Relaxed surfaces of Ga4SnS4 (Pa-3)

Miller indices refer to the conventional cell with roughly a = 11.6 Å. A slab's termination, or an adsorbate's site, needn't be the most stable one. Unless it was free, the lattice is the bulk crystal's, which may come from another functional.

A (111) slab (64 Ga, 64 S and 16 Sn atoms), relaxed in r2SCAN:
144
Lattice="16.6307 0 0 8.3153 14.4026 0 0 0 27.9114" pbc="T T F"
S 17.337 5.951 7.059
S 13.116 10.815 7.059
S 19.439 12.039 7.059
S 9.709 0.954 7.599
S 4.286 5.517 7.599
S 10.95 7.932 7.599
Ga 16.631 9.602 7.677
S 13.151 0.416 8.35
S 2.1 2.805 8.35
S 9.695 11.182 8.35
Ga 18.888 5.218 8.563
Ga 15.759 5.97 8.569
Ga 11.706 9.838 8.563
Ga 20.212 10.663 8.569
Ga 13.921 12.172 8.569
Ga 19.298 13.749 8.563
S 0 0 8.762
Ga 9.207 2.247 9.309
Sn 8.315 4.801 9.33
Ga 5.658 5.306 9.309
Ga 10.081 6.849 9.309
S 15.061 7.961 9.322
S 18.836 9.063 9.322
S 15.995 11.781 9.322
Ga 3.765 2 9.625
Ga 13.016 2.26 9.625
Ga 8.165 10.142 9.625
Ga 16.969 2.102 9.715
Ga 9.966 13.059 9.715
Ga 22.957 13.645 9.715
Sn 15.02 3.87 9.973
Sn 22.4 11.073 9.973
Sn 12.472 13.862 9.973
S 7.554 1.116 10.561
S 11.887 5.984 10.561
S 5.505 7.303 10.561
S 11.07 2.317 10.803
S 4.787 3.657 10.803
S 9.089 8.429 10.803
Sn 18.298 5.811 11.111
Sn 12.514 10.053 11.111
Sn 19.079 12.941 11.111
Ga 16.241 7.52 11.261
Ga 18.628 10.305 11.261
Ga 15.023 10.98 11.261
S 14.539 0.435 11.753
S 1.423 1.593 11.753
S 8.984 12.374 11.753
Ga 6.672 2.769 11.902
Ga 10.896 4.394 11.902
Ga 7.378 7.239 11.902
Ga 20.362 7.071 12.105
Ga 12.573 7.635 12.105
Ga 16.957 14.099 12.105
S 16.631 9.602 12.188
Ga 14.52 4.61 12.461
Sn 8.315 4.801 12.513
Ga 22.008 10.27 12.461
Ga 13.363 13.925 12.461
Ga 0 0 12.716
Ga 17.911 3.762 12.771
Ga 10.933 11.413 12.771
Ga 21.048 13.63 12.771
S 14.641 6.874 12.891
S 19.988 9.242 12.891
S 15.264 12.689 12.891
S 5.5 1.557 13.475
S 12.532 3.984 13.475
S 6.914 8.861 13.475
S 9.005 1.191 13.907
S 4.844 6.009 13.907
S 11.097 7.203 13.907
S 15.941 3.61 14.005
S 22.164 12.001 14.005
S 11.786 13.194 14.005
S 12.414 0.817 14.437
S 2.816 3.244 14.437
S 9.717 10.342 14.437
S 17.998 6.514 15.021
S 13.273 9.961 15.021
S 18.621 12.329 15.021
Ga 7.035 1.039 15.141
Ga 12.214 5.573 15.141
Ga 5.697 7.791 15.141
Ga 8.315 4.801 15.195
Sn 0 0 15.399
Ga 10.426 0.19 15.451
Ga 3.267 5.278 15.451
Ga 11.253 8.934 15.451
S 16.631 9.602 15.723
Ga 16.305 5.104 15.806
Ga 20.689 11.568 15.806
Ga 12.899 12.133 15.806
Ga 14.05 0.407 16.009
Ga 1.643 2.031 16.009
Ga 9.253 11.964 16.009
S 6.893 3.207 16.158
S 10.407 4.366 16.158
S 7.647 6.83 16.158
Ga 18.238 8.223 16.651
Ga 14.633 8.899 16.651
Ga 17.021 11.683 16.651
Sn 14.182 6.262 16.801
Sn 20.747 9.151 16.801
Sn 14.963 13.392 16.801
S 3.529 1.144 17.108
S 13.876 2.484 17.108
S 7.542 10.775 17.108
S 17.392 3.684 17.351
S 11.125 11.901 17.351
S 21.374 13.22 17.351
Sn 9.926 0.931 17.938
Sn 4.159 5.341 17.938
Sn 10.861 8.13 17.938
Ga 7.977 2.699 18.197
Ga 10.305 5.559 18.197
Ga 6.664 6.145 18.197
Ga 11.93 2.54 18.287
Ga 4.55 2.8 18.287
Ga 8.465 9.062 18.287
Sn 0 0 18.581
Ga 15.739 2.553 18.602
S 17.267 7.422 18.59
S 14.425 10.141 18.59
S 18.2 11.242 18.59
Ga 23.18 12.354 18.602
Ga 10.972 13.898 18.602
S 8.315 4.801 19.15
Ga 13.963 5.455 19.349
Ga 19.34 7.031 19.343
Ga 13.05 8.541 19.343
Ga 21.556 9.365 19.349
Ga 17.502 13.233 19.343
Ga 14.373 13.985 19.349
S 6.216 1.995 19.561
S 11.795 4.385 19.561
S 6.936 8.022 19.561
Ga 16.631 9.602 20.234
S 15.237 3.847 20.312
S 22.311 11.272 20.312
S 12.344 13.686 20.312
S 13.822 7.165 20.853
S 20.146 8.388 20.853
S 15.924 13.252 20.853

A (111) slab (64 Ga, 64 S and 16 Sn atoms), relaxed in r2SCAN with the first 60 atoms held:
144
Lattice="16.6307 0 0 8.3153 14.4026 0 0 0 27.3273" pbc="T T F"
Sn 18.272 5.748 11.231
Sn 12.473 10.107 11.231
Sn 19.147 12.95 11.231
Ga 16.28 7.494 11.386
Ga 18.632 10.352 11.386
Ga 14.981 10.959 11.386
S 14.542 0.444 11.733
S 1.429 1.587 11.733
S 8.975 12.372 11.733
Ga 6.689 2.844 11.819
Ga 10.823 4.37 11.819
Ga 7.434 7.188 11.819
Ga 20.405 6.98 12.102
Ga 12.473 7.644 12.102
Ga 17.014 14.181 12.102
S 16.631 9.602 12.282
Ga 14.474 4.573 12.392
Ga 22.064 10.248 12.392
Ga 13.354 13.984 12.392
Sn 8.315 4.801 12.571
Ga 0 0 12.728
Ga 17.907 3.659 12.825
Ga 10.846 11.468 12.825
Ga 21.139 13.678 12.825
S 14.561 6.854 12.852
S 20.045 9.184 12.852
S 15.285 12.768 12.852
S 5.524 1.612 13.398
S 12.473 3.978 13.398
S 6.949 8.813 13.398
S 9.059 1.221 13.929
S 4.843 5.947 13.929
S 11.044 7.234 13.929
S 15.887 3.58 13.982
S 22.217 11.969 13.982
S 11.787 13.256 13.982
S 12.473 0.823 14.514
S 2.791 3.189 14.514
S 9.682 10.391 14.514
Ga 7.039 1.142 15.087
Ga 12.122 5.525 15.087
S 17.976 6.436 15.059
Ga 5.784 7.735 15.087
S 13.216 10.02 15.059
S 18.7 12.35 15.059
Ga 8.315 4.801 15.183
Sn 0 0 15.341
Ga 10.472 0.228 15.519
Ga 3.277 5.219 15.519
Ga 11.197 8.955 15.519
S 16.631 9.602 15.629
Ga 16.247 5.022 15.81
Ga 20.788 11.559 15.81
Ga 12.857 12.224 15.81
Ga 14.123 0.431 16.092
Ga 1.627 1.956 16.092
Ga 9.196 12.016 16.092
S 6.886 3.214 16.179
S 10.404 4.357 16.179
S 7.656 6.832 16.179
S 17.396 6.032 7.149
S 13.157 10.724 7.149
S 19.339 12.049 7.149
S 11.323 2.796 7.232
S 5.076 3.198 7.232
S 8.547 8.408 7.232
S 9.994 1.234 7.632
S 4.387 5.131 7.632
S 10.565 8.038 7.632
Ga 16.631 9.602 7.774
S 13.275 0.346 8.344
S 1.977 2.733 8.344
S 9.693 11.324 8.344
Ga 15.767 5.965 8.645
Ga 20.212 10.672 8.645
Ga 13.913 12.168 8.645
Ga 18.719 5.017 8.669
Ga 11.616 10.085 8.669
Ga 19.557 13.703 8.669
S 0 0 8.785
Ga 4.111 2.114 9.047
Ga 12.745 2.503 9.047
Ga 8.091 9.786 9.047
Sn 8.315 4.801 9.302
S 15.121 7.966 9.414
S 18.802 9.112 9.414
S 15.969 11.727 9.414
Ga 9.236 2.331 9.492
Ga 5.717 5.239 9.492
Ga 9.994 6.833 9.492
Ga 16.896 2.091 9.757
Ga 9.993 13.127 9.757
Ga 23.002 13.587 9.757
Sn 14.889 3.802 9.883
Sn 22.524 10.993 9.883
Sn 12.479 14.01 9.883
S 7.575 1.116 10.515
S 11.877 6.003 10.515
S 5.494 7.284 10.515
S 11.135 2.296 10.798
S 4.736 3.611 10.798
S 9.075 8.496 10.798
Sn 14.123 6.262 16.635
Ga 18.259 8.235 16.576
Ga 14.633 8.875 16.576
Sn 20.777 9.1 16.635
Ga 17 11.695 16.576
Sn 14.992 13.444 16.635
S 3.513 1.171 17.235
S 13.86 2.457 17.235
S 7.573 10.775 17.235
S 17.348 3.655 17.373
S 11.122 11.954 17.373
S 21.422 13.196 17.373
Sn 9.9 0.851 18.042
Sn 4.102 5.404 18.042
Sn 10.944 8.148 18.042
Ga 8.038 2.708 18.185
Ga 10.267 5.607 18.185
Ga 6.641 6.088 18.185
Ga 11.87 2.511 18.361
Ga 4.555 2.867 18.361
Ga 8.521 9.024 18.361
Sn 0 0 18.73
Ga 15.722 2.607 18.705
S 17.559 7.626 18.69
S 14.455 9.786 18.69
S 17.877 11.394 18.69
Ga 23.143 12.313 18.705
Ga 11.027 13.886 18.705
S 8.315 4.801 19.166
Ga 13.89 5.509 19.22
Ga 21.545 9.275 19.22
Ga 14.456 14.021 19.22
Ga 19.738 7.555 19.409
Ga 13.304 7.934 19.409
Ga 16.849 13.316 19.409
S 6.258 1.977 19.559
S 11.79 4.431 19.559
S 6.898 7.994 19.559
Ga 16.631 9.602 20.155
S 15.248 4.079 20.312
S 22.105 11.166 20.312
S 12.539 13.56 20.312

A (100) slab (32 Ga, 32 S and 8 Sn atoms), relaxed in r2SCAN:
72
Lattice="11.7596 0 0 0 11.7596 0 0 0 25.9213" pbc="T T F"
S 8.401 4.708 6.474
S 9.238 10.588 6.474
Ga 10.313 5.124 7.525
Ga 7.326 11.004 7.525
Ga 8.538 2.895 7.752
Ga 9.101 8.775 7.752
S 10.864 2.946 8.041
S 6.776 8.826 8.041
S 4.854 4.697 8.678
S 1.026 10.576 8.678
Sn 6.904 1.31 9.022
Sn 10.735 7.19 9.022
S 2.678 1.888 9.071
S 3.201 7.767 9.071
Ga 4.684 2.689 9.624
Ga 3.097 5.636 9.598
Ga 1.196 8.569 9.624
Ga 2.783 11.515 9.598
Ga 11.027 3.158 10.379
Ga 6.612 9.038 10.379
Ga 8.582 0.374 10.885
S 10.846 0.906 10.929
S 8.859 3.917 10.935
Ga 9.057 6.254 10.885
S 6.794 6.786 10.929
S 8.781 9.797 10.935
Sn 1.236 4.695 11.223
Sn 4.644 10.574 11.223
S 4.91 2.97 11.984
S 0.969 8.849 11.984
Ga 5.5 0.838 12.714
Ga 2.704 3.178 12.741
Ga 0.38 6.718 12.714
Ga 3.176 9.058 12.741
S 1.963 0.95 12.915
S 3.916 6.83 12.915
S 7.843 0.95 13.006
S 9.796 6.83 13.006
Ga 11.38 0.838 13.208
Ga 8.583 3.178 13.18
Ga 6.26 6.718 13.208
Ga 9.056 9.058 13.18
S 10.79 2.97 13.937
S 6.849 8.849 13.937
Sn 7.116 4.695 14.699
Sn 10.524 10.574 14.699
Ga 2.702 0.374 15.036
S 4.966 0.906 14.992
S 2.979 3.917 14.986
Ga 3.178 6.254 15.036
S 0.914 6.786 14.992
S 2.901 9.797 14.986
Ga 5.147 3.158 15.542
Ga 0.733 9.038 15.542
Ga 10.564 2.689 16.297
Ga 8.976 5.636 16.323
Ga 7.076 8.569 16.297
Ga 8.663 11.515 16.323
Sn 1.025 1.31 16.899
S 8.558 1.888 16.851
Sn 4.855 7.19 16.899
S 9.081 7.767 16.851
S 10.734 4.697 17.243
S 6.906 10.576 17.243
S 4.984 2.946 17.88
S 0.896 8.826 17.88
Ga 2.658 2.895 18.17
Ga 3.221 8.775 18.17
Ga 4.433 5.124 18.396
Ga 1.446 11.004 18.396
S 2.521 4.708 19.447
S 3.358 10.588 19.447

A (110) slab (64 Ga, 64 S and 16 Sn atoms), relaxed in r2SCAN:
144
Lattice="11.7596 0 0 0 16.6307 0 0 0 32.3971" pbc="T T F"
S 4.809 0.752 6.944
Sn 6.883 14.092 7.36
S 10.893 2.739 7.719
Ga 3.171 16.503 8.087
S 2.781 14.382 8.429
Ga 8.415 15.942 8.475
S 10.741 15.892 8.548
Ga 5.322 1.849 8.942
Ga 9.119 3.002 8.88
Sn 4.407 4.393 9.072
Ga 8.48 12.749 9.052
S 10.79 12.435 9.171
Ga 4.964 14.503 9.219
S 1.961 1.442 9.276
S 7.716 1.345 9.361
Ga 11.432 1.3 9.433
S 8.843 4.873 10.038
S 2.935 7.61 9.956
Sn 10.319 8.283 9.975
Ga 11.064 14.424 10.346
Ga 0.833 6.974 10.383
S 4.859 16.592 10.418
Ga 6.522 5.151 10.461
S 1.975 11.109 10.594
Ga 11.38 10.668 10.702
S 7.914 11.073 10.663
Ga 2.736 0.358 11.222
Ga 5.787 11.348 11.201
S 0.934 4.796 11.278
S 4.83 13.3 11.353
S 8.898 14.513 11.37
Ga 3.264 4.197 11.487
Ga 2.636 9.119 11.606
Sn 10.677 1.655 11.996
S 6.869 6.891 11.975
Ga 2.599 12.777 12.058
Sn 1.231 14.984 12.052
Ga 9.189 3.809 12.195
S 4.928 9.572 12.164
Ga 9.154 7.473 12.271
Ga 8.694 12.462 12.523
S 3.083 2.098 12.709
S 6.917 3.482 12.744
S 10.867 11.774 12.768
Ga 9.121 16.327 12.901
S 6.846 0.007 13.297
Ga 0.403 5.783 13.326
S 3.928 5.585 13.369
S 9.836 5.571 13.531
Ga 0.959 2.154 13.633
Ga 6.231 5.524 13.733
Sn 1.176 8.309 13.672
S 8.748 9.001 14.085
Ga 10.889 9.899 14.194
Ga 4.993 10.795 14.175
S 2.883 11.751 14.169
Ga 6.734 1.974 14.55
Ga 0.375 15.341 14.534
Sn 7.048 12.466 14.57
S 3.927 15.276 14.746
S 0.987 4.129 14.841
Ga 6.251 14.992 14.824
S 9.807 15.21 14.824
Ga 3.225 4.511 15.293
S 0.987 0.731 15.509
S 8.862 2.104 15.492
S 4.911 8.949 15.557
Ga 2.643 8.292 15.833
Ga 3.191 13.364 15.838
Ga 3.203 0.365 16.213
Sn 4.706 2.495 16.168
Sn 7.053 5.82 16.229
Ga 8.557 7.95 16.184
S 10.793 11.101 16.19
S 0.966 13.845 16.207
Ga 9.117 0.024 16.564
Ga 8.568 11.582 16.559
S 6.848 15.997 16.84
S 2.897 6.211 16.905
S 10.773 7.585 16.888
Ga 8.535 3.804 17.104
S 10.773 4.187 17.556
S 1.953 9.736 17.573
Ga 5.509 9.954 17.573
S 7.832 9.67 17.651
Ga 5.025 6.341 17.847
Sn 4.712 12.48 17.827
Ga 11.385 9.605 17.864
S 8.877 13.195 18.228
Ga 6.767 14.151 18.222
Ga 0.871 15.047 18.203
S 3.012 15.945 18.313
Sn 10.584 0.006 18.725
Ga 5.529 2.791 18.664
Ga 10.801 6.162 18.764
S 1.923 2.744 18.866
S 7.832 2.73 19.028
Ga 11.357 2.532 19.071
S 4.914 8.308 19.1
Ga 2.638 8.619 19.496
S 0.893 13.172 19.629
S 4.842 4.833 19.653
S 8.677 6.217 19.688
Ga 3.066 12.484 19.874
Ga 2.606 0.843 20.126
Ga 2.571 4.507 20.202
S 6.832 15.374 20.233
Sn 10.529 9.962 20.345
Ga 9.16 12.169 20.339
S 4.891 1.424 20.422
Sn 1.082 6.66 20.401
Ga 9.124 15.827 20.792
Ga 8.496 4.118 20.91
S 2.862 10.433 21.027
S 6.929 11.646 21.044
S 10.825 3.519 21.119
Ga 9.024 7.958 21.176
Ga 5.972 13.598 21.196
S 3.846 13.873 21.735
Ga 0.38 14.278 21.695
S 9.785 13.837 21.803
Ga 5.238 3.165 21.936
Ga 10.927 1.341 22.015
S 6.9 8.354 21.979
Ga 0.696 10.522 22.051
Sn 1.441 0.032 22.422
S 8.825 0.706 22.441
S 2.917 3.442 22.36
Ga 0.328 7.016 22.964
S 4.044 6.97 23.037
S 9.799 6.874 23.121
Ga 6.796 10.443 23.178
S 0.97 12.511 23.226
Sn 7.353 3.922 23.325
Ga 3.279 12.197 23.345
Ga 2.641 5.313 23.517
Ga 6.438 6.466 23.455
S 1.018 9.054 23.849
Ga 3.345 9.004 23.923
S 8.978 10.564 23.968
Ga 8.588 8.443 24.31
S 0.867 5.576 24.678
Sn 4.877 10.854 25.037
S 6.95 7.563 25.453

A (210) slab (64 Ga, 64 S and 16 Sn atoms), relaxed in r2SCAN with the first 48 atoms held:
144
Lattice="11.7596 0 0 0 26.2954 0 0 0 24.6601" pbc="T T F"
Ga 6.255 2.003 10.355
Ga 11.385 15.151 10.355
S 4.902 10.117 10.625
S 0.978 23.265 10.625
S 0.966 0.432 11.034
S 8.761 11.402 11.025
S 4.914 13.58 11.034
S 8.879 24.549 11.025
Ga 2.669 9.567 11.137
Ga 3.211 22.715 11.137
Sn 1.16 4.74 11.257
Sn 4.719 17.888 11.257
Ga 8.548 9.082 11.379
Ga 9.091 22.23 11.379
S 10.781 8.343 11.512
S 6.858 21.49 11.512
Ga 3.204 0.611 11.605
Ga 2.675 13.759 11.605
Sn 1.16 11.591 11.811
Sn 4.719 24.739 11.811
S 8.761 5.255 11.88
S 8.879 18.403 11.88
Ga 10.889 6.12 12.261
Ga 6.751 19.268 12.261
Ga 5.009 7.027 12.399
Ga 0.871 20.175 12.399
Sn 7.04 1.557 12.849
S 2.881 7.892 12.78
Sn 10.599 14.705 12.849
S 2.999 21.04 12.78
S 4.902 4.805 13.148
Ga 9.084 12.536 13.055
S 0.978 17.953 13.148
Ga 8.555 25.684 13.055
Ga 2.669 4.066 13.281
Ga 3.211 17.213 13.281
Sn 7.04 8.408 13.403
Sn 10.599 21.555 13.403
Ga 8.548 3.58 13.524
Ga 9.091 16.728 13.524
S 2.881 1.746 13.635
S 6.846 12.716 13.626
S 2.999 14.894 13.635
S 10.793 25.863 13.626
S 10.781 3.031 14.035
S 6.858 16.178 14.035
Ga 0.375 11.144 14.306
Ga 5.505 24.292 14.306
Sn 6.903 12.29 7.143
Sn 10.736 25.437 7.143
S 2.897 5.258 7.51
S 2.983 18.406 7.51
Ga 0.795 4.638 7.755
Sn 10.237 5.863 7.826
Ga 5.085 17.786 7.755
Sn 7.402 19.01 7.826
S 0.831 2.217 7.902
S 5.049 15.365 7.902
Ga 8.488 10.409 8.198
Ga 9.152 23.557 8.198
S 10.773 10.043 8.294
S 2.88 12.256 8.272
S 6.866 23.19 8.294
S 3 25.404 8.272
Ga 2.738 1.235 8.594
Ga 3.142 14.383 8.594
S 6.872 0.353 8.817
Ga 9.192 0.514 8.808
S 10.768 13.501 8.817
Ga 8.448 13.661 8.808
S 6.865 3.758 9.072
Ga 5.063 12.061 9.12
S 10.775 16.906 9.072
Ga 0.817 25.208 9.12
Ga 11.354 7.896 9.237
S 7.898 8.309 9.158
S 1.948 8.389 9.242
Ga 6.285 21.044 9.237
S 3.932 21.537 9.242
S 9.742 21.457 9.158
Ga 2.635 6.193 9.551
Ga 3.245 19.341 9.551
Ga 8.942 4.335 9.651
Ga 5.763 8.327 9.717
Ga 8.698 17.483 9.651
Ga 0.116 21.475 9.717
Ga 10.975 11.56 10.049
Ga 6.665 24.707 10.049
S 4.94 6.351 10.126
S 0.939 19.499 10.126
S 3.898 2.345 10.17
Ga 0.254 2.482 10.216
S 1.982 15.493 10.17
Ga 5.626 15.63 10.216
S 9.756 2.137 10.341
S 7.883 15.285 10.341
S 3.877 11.01 14.319
S 2.003 24.158 14.319
Ga 6.134 10.665 14.444
Ga 11.506 23.813 14.444
S 10.82 6.797 14.534
S 9.777 10.802 14.49
S 6.819 19.944 14.534
S 7.862 23.95 14.49
Ga 5.095 1.588 14.611
Ga 0.785 14.736 14.611
Ga 11.643 4.82 14.943
Ga 5.996 17.968 14.943
Ga 3.062 8.812 15.009
Ga 2.818 21.96 15.009
Ga 8.515 6.954 15.109
Ga 9.125 20.102 15.109
S 7.827 4.759 15.418
Ga 5.475 5.251 15.423
S 9.812 17.907 15.418
Ga 0.405 18.399 15.423
Ga 10.942 1.087 15.54
S 2.018 4.839 15.502
Ga 6.697 14.235 15.54
S 3.862 17.986 15.502
S 0.985 9.39 15.588
S 4.895 22.537 15.588
S 0.992 12.795 15.843
S 4.888 25.942 15.843
Ga 3.312 12.634 15.852
Ga 2.568 25.782 15.852
Ga 8.618 11.913 16.066
Ga 9.022 25.06 16.066
S 8.76 0.892 16.388
S 4.894 3.105 16.366
S 8.88 14.039 16.388
S 0.986 16.253 16.366
Ga 2.608 2.739 16.462
Ga 3.272 15.886 16.462
Sn 4.357 7.285 16.834
S 6.711 10.931 16.758
Sn 1.522 20.433 16.834
S 10.929 24.078 16.758
Ga 6.674 8.51 16.905
Ga 10.965 21.657 16.905
S 8.777 7.89 17.151
S 8.863 21.037 17.151
Sn 1.023 0.858 17.517
Sn 4.857 14.006 17.517
